Relaxed surfaces of HfF3 (Pm-3m)

Miller indices refer to the conventional cell with roughly a = 4.1 Å. A slab's termination, or an adsorbate's site, needn't be the most stable one. Unless it was free, the lattice is the bulk crystal's, which may come from another functional.

A (211) slab (18 F and 6 Hf atoms, net moment 6 μB), relaxed in r2SCAN+rVV10 with the first 12 atoms held:
24
Lattice="5.8786 0 0 0 7.2 0 0 0 26.0312" pbc="T T F"
Hf 2.939 0 10.894
F 0 3.6 10.894
F 1.47 6 11.743
F 4.409 6 11.743
F 2.939 1.201 12.591
Hf 0 4.801 12.591
F 1.47 3.601 13.44
F 4.409 3.601 13.44
Hf 2.939 2.401 14.288
F 0 6.001 14.288
F 1.47 1.201 15.137
F 4.409 1.201 15.137
F 0 2.244 7.191
Hf 0 2.421 9.054
F 2.939 6.138 9.333
F 1.436 1.212 10.334
F 4.443 1.212 10.334
F 2.939 4.005 15.588
Hf 0 0.064 16.144
F 1.54 6.088 16.636
F 4.339 6.088 16.636
Hf 2.939 4.675 17.654
F 1.464 4.346 18.763
F 4.415 4.346 18.763

A (111) slab (30 F and 10 Hf atoms, net moment 2 μB), relaxed in r2SCAN+rVV10 with the first 14 atoms held:
40
Lattice="5.8789 0 0 -0.0005 10.1822 0 0 0 27" pbc="T T F"
F 0 1.697 12.3
F 1.469 4.243 12.3
F 4.409 4.243 12.3
F 2.939 6.788 12.3
F 1.469 9.334 12.3
F 4.408 9.334 12.3
Hf 0 0 13.5
Hf 2.939 5.091 13.5
F 1.469 0.849 14.7
F 4.409 0.849 14.7
F 2.939 3.394 14.7
F 1.469 5.94 14.7
F 4.408 5.94 14.7
F -0.001 8.485 14.7
F 0.78 7.199 7.42
F 1.871 1.127 7.97
F 4.155 6.223 8.171
Hf 5.78 6.712 9.001
F 3.96 9.836 9.339
Hf 2.813 1.472 9.573
F 2.27 3.534 9.751
F 0.236 4.924 9.762
F 4.769 2.373 9.906
F 1.478 7.747 9.987
F 4.661 7.704 10.309
Hf 0.584 3.009 10.831
Hf 2.939 8.951 10.887
Hf 2.939 1.232 16.113
Hf 0.583 7.174 16.169
F 4.661 2.479 16.691
F 1.478 2.435 17.013
F 4.768 7.81 17.094
F 0.235 5.259 17.238
F 2.27 6.648 17.249
Hf 2.812 8.711 17.427
F 3.96 0.347 17.661
Hf 5.78 3.47 17.999
F 4.155 3.96 18.829
F 1.87 9.055 19.03
F 0.78 2.983 19.58
